Relaxed structures: P-4m2 HgCdTe2(100) [zincblende (110)] on P-43m Cu3TaTe4(110)

3 cells of HgCdTe2(100) on 2 of Cu3TaTe4(110), with [011] along [1-10]; the film is strained by +4.7% and +4.1% in the plane and −3.5% along its normal. The learned potential PET-MAD placed the film on the substrate, for up to three pairs of terminations. DFT then relaxed up to 6 Å on each side of the interface, with the rest of the substrate held and the rest of the film rigid, and the same atoms of each slab alone.

The strained slab of P-4m2 HgCdTe2(100) [zincblende (110)] alone (15 Cd, 15 Hg and 30 Te atoms), relaxed in r2SCAN+rVV10:
60
Lattice="0 8.3542 0 -11.8146 0 0 0 0 33.6" pbc="T T F"
Te -5.872 1.491 6.665
Te -9.808 4.274 6.664
Te -1.933 7.061 6.664
Cd -3.18 1.122 7.418
Cd -7.116 3.907 7.42
Cd -11.054 6.692 7.418
Hg -6.83 0.134 8.941
Hg -10.768 2.918 8.941
Hg -2.893 5.703 8.94
Te -9.738 0.198 9.051
Te -1.862 2.982 9.052
Te -5.802 5.768 9.054
Cd -2.922 1.484 11.256
Te -5.821 1.561 11.257
Te -9.759 4.346 11.257
Cd -6.861 4.269 11.256
Cd -10.799 7.054 11.256
Te -1.883 7.131 11.257
Hg -6.884 0.094 13.48
Te -9.78 0.17 13.479
Hg -10.822 2.878 13.48
Te -1.904 2.955 13.479
Te -5.842 5.74 13.479
Hg -2.946 5.663 13.48
Cd -2.922 1.484 15.701
Te -5.821 1.561 15.703
Te -9.759 4.346 15.703
Cd -6.861 4.269 15.701
Cd -10.799 7.054 15.701
Te -1.883 7.131 15.703
Hg -6.884 0.094 17.926
Te -9.78 0.17 17.924
Hg -10.822 2.878 17.926
Te -1.904 2.955 17.924
Te -5.842 5.74 17.924
Hg -2.946 5.663 17.926
Cd -2.922 1.484 20.147
Te -5.821 1.561 20.148
Te -9.759 4.346 20.148
Cd -6.861 4.269 20.147
Cd -10.799 7.054 20.147
Te -1.883 7.131 20.148
Hg -6.884 0.094 22.372
Te -9.78 0.17 22.37
Hg -10.822 2.878 22.372
Te -1.904 2.955 22.37
Te -5.842 5.74 22.37
Hg -2.946 5.663 22.372
Cd -2.917 1.519 24.645
Te -5.809 1.608 24.596
Cd -6.855 4.304 24.645
Te -9.748 4.392 24.596
Cd -10.793 7.088 24.645
Te -1.871 7.177 24.596
Hg -11.085 2.515 26.212
Hg -3.209 5.3 26.212
Hg -7.147 8.085 26.212
Te -9.827 0.113 26.936
Te -1.951 2.898 26.936
Te -5.889 5.682 26.936

The interface (15 Cd, 36 Cu, 15 Hg, 12 Ta and 78 Te atoms), relaxed in r2SCAN+rVV10:
156
Lattice="0 8.3542 0 -11.8146 0 0 0 0 60.48" pbc="T T F"
Te -7.308 0.056 6.639
Te -1.401 0.056 6.639
Cu -8.679 2.038 7.172
Cu -2.771 2.038 7.172
Te -10.354 6.197 8.772
Te -4.447 6.197 8.772
Cu -11.803 8.347 8.83
Ta -8.859 8.34 8.831
Cu -5.896 8.347 8.83
Ta -2.951 8.34 8.831
Te -10.433 2.213 8.914
Te -4.526 2.213 8.914
Cu -8.839 2.077 10.949
Cu -2.931 2.077 10.949
Te -7.334 4.18 10.854
Te -1.426 4.18 10.854
Cu -8.896 6.252 10.911
Cu -2.989 6.252 10.911
Te -7.327 8.332 11.002
Te -1.42 8.332 11.002
Te -10.391 2.014 13.017
Te -4.484 2.014 13.017
Ta -8.861 4.177 13.017
Cu -5.907 4.177 13.017
Ta -2.954 4.177 13.017
Cu 0 4.177 13.017
Te -10.391 6.341 13.017
Te -4.484 6.341 13.017
Te -7.331 0 15.031
Te -1.424 0 15.031
Cu -8.861 2.089 15.106
Cu -2.954 2.089 15.106
Cu -8.861 6.266 15.106
Cu -2.954 6.266 15.106
Te -7.331 4.177 15.181
Te -1.424 4.177 15.181
Ta -8.861 0 17.194
Cu -5.907 0 17.194
Ta -2.954 0 17.194
Cu 0 0 17.194
Te -10.391 2.163 17.194
Te -4.484 2.163 17.194
Te -10.391 6.191 17.194
Te -4.484 6.191 17.194
Te -7.331 4.177 19.208
Te -1.424 4.177 19.208
Cu -8.861 2.089 19.283
Cu -2.954 2.089 19.283
Cu -8.861 6.266 19.283
Cu -2.954 6.266 19.283
Te -7.331 0 19.358
Te -1.424 0 19.358
Te -10.391 2.014 21.371
Te -4.484 2.014 21.371
Ta -8.861 4.177 21.371
Cu -5.907 4.177 21.371
Ta -2.954 4.177 21.371
Cu 0 4.177 21.371
Te -10.391 6.341 21.371
Te -4.484 6.341 21.371
Te -7.331 0 23.385
Te -1.424 0 23.385
Cu -8.861 2.089 23.46
Cu -2.954 2.089 23.46
Te -7.331 4.177 23.535
Te -1.424 4.177 23.535
Cu -8.861 6.266 23.46
Cu -2.954 6.266 23.46
Ta -8.861 0 25.548
Cu -5.907 0 25.548
Ta -2.954 0 25.548
Cu 0 0 25.548
Te -10.391 2.163 25.548
Te -4.484 2.163 25.548
Te -10.391 6.191 25.548
Te -4.484 6.191 25.548
Te -1.387 4.024 27.434
Te -7.321 4.292 27.494
Cu -3.026 2.02 27.64
Cu -8.78 2.163 27.617
Cu -2.797 6.196 27.551
Te -7.34 0.012 27.72
Cu -8.933 6.293 27.654
Te -1.398 8.353 27.703
Cu -11.745 3.951 29.51
Ta -2.89 4.04 29.626
Cu -5.791 4.433 29.614
Te -4.64 2.106 29.678
Te -10.536 6.258 29.717
Ta -8.694 4.376 29.777
Te -4.093 6.416 29.768
Te -9.961 2.035 29.956
Te -7.077 5.427 31.592
Cu -10.724 3.943 31.667
Cu -2.574 5.807 31.703
Te -1.487 3.538 31.824
Te -6.027 1.193 33.378
Te -2.045 7.238 33.674
Hg -6.709 3.821 33.878
Te -9.827 4.306 33.95
Hg -3.398 1.422 34.12
Hg -11.222 6.641 34.347
Cd -6.898 0.048 35.822
Cd -3.074 5.691 35.845
Te -9.822 0.151 35.948
Cd -10.996 2.75 35.938
Te -5.928 5.638 35.906
Te -2.045 2.976 35.965
Hg -3.048 1.39 38.135
Te -5.944 1.466 38.133
Hg -6.986 4.175 38.135
Te -9.883 4.251 38.133
Hg -10.924 6.959 38.135
Te -2.006 7.036 38.133
Te -9.862 0.073 40.357
Cd -10.901 2.78 40.356
Te -1.985 2.858 40.357
Te -5.923 5.642 40.357
Cd -3.025 5.565 40.356
Cd -6.963 8.35 40.356
Hg -3.048 1.39 42.58
Te -5.944 1.466 42.579
Hg -6.986 4.175 42.58
Te -9.883 4.251 42.579
Hg -10.924 6.959 42.58
Te -2.006 7.036 42.579
Te -9.862 0.073 44.803
Cd -10.901 2.78 44.801
Te -1.985 2.858 44.803
Te -5.923 5.642 44.803
Cd -3.025 5.565 44.801
Cd -6.963 8.35 44.801
Hg -3.048 1.39 47.026
Te -5.944 1.466 47.025
Hg -6.986 4.175 47.026
Te -9.883 4.251 47.025
Hg -10.924 6.959 47.026
Te -2.006 7.036 47.025
Te -9.862 0.073 49.248
Cd -10.901 2.78 49.247
Te -1.985 2.858 49.248
Te -5.923 5.642 49.248
Cd -3.025 5.565 49.247
Cd -6.963 8.35 49.247
Te -5.901 1.496 51.451
Te -9.84 4.281 51.451
Te -1.963 7.066 51.451
Hg -2.993 1.431 51.565
Hg -6.932 4.216 51.565
Hg -10.87 7.001 51.565
Cd -11.158 2.417 53.084
Cd -3.281 5.202 53.084
Cd -7.219 7.987 53.084
Te -9.91 0.003 53.84
Te -2.034 2.788 53.84
Te -5.972 5.572 53.84

The strained slab of P-4m2 HgCdTe2(100) [zincblende (110)] alone (15 Cd, 15 Hg and 30 Te atoms), relaxed in r2SCAN+rVV10:
60
Lattice="0 8.3542 0 -11.8146 0 0 0 0 33.6" pbc="T T F"
Te -5.962 1.414 6.667
Te -9.898 4.2 6.667
Te -2.021 6.987 6.668
Hg -3.279 1.035 7.392
Hg -7.216 3.821 7.388
Hg -11.153 6.606 7.386
Cd -6.925 0.037 8.956
Te -9.816 0.128 9.004
Cd -10.862 2.822 8.954
Te -1.939 2.914 9.005
Cd -2.986 5.608 8.954
Te -5.876 5.697 9.005
Hg -3.013 1.401 11.228
Te -5.91 1.477 11.227
Hg -6.951 4.185 11.228
Te -9.848 4.262 11.227
Hg -10.89 6.97 11.228
Te -1.972 7.047 11.227
Cd -6.928 0.006 13.449
Cd -10.866 2.791 13.449
Cd -2.99 5.576 13.449
Te -9.827 0.084 13.45
Te -1.951 2.868 13.45
Te -5.889 5.653 13.45
Hg -3.013 1.401 15.674
Te -5.91 1.477 15.672
Hg -6.951 4.185 15.674
Te -9.848 4.262 15.672
Hg -10.89 6.97 15.674
Te -1.972 7.047 15.672
Cd -6.928 0.006 17.895
Te -9.827 0.084 17.896
Cd -10.866 2.791 17.895
Te -1.951 2.868 17.896
Cd -2.99 5.576 17.895
Te -5.889 5.653 17.896
Hg -3.013 1.401 20.119
Te -5.91 1.477 20.118
Hg -6.951 4.185 20.119
Te -9.848 4.262 20.118
Hg -10.89 6.97 20.119
Te -1.972 7.047 20.118
Cd -6.928 0.006 22.341
Te -9.827 0.084 22.342
Cd -10.866 2.791 22.341
Te -1.951 2.868 22.342
Cd -2.99 5.576 22.341
Te -5.889 5.653 22.342
Te -5.867 1.507 24.545
Te -9.805 4.292 24.545
Te -1.929 7.076 24.545
Hg -2.959 1.442 24.658
Hg -6.897 4.227 24.658
Hg -10.835 7.011 24.658
Cd -11.123 2.428 26.178
Cd -3.247 5.213 26.178
Cd -7.185 7.997 26.178
Te -9.876 0.013 26.933
Te -1.999 2.798 26.933
Te -5.937 5.583 26.933
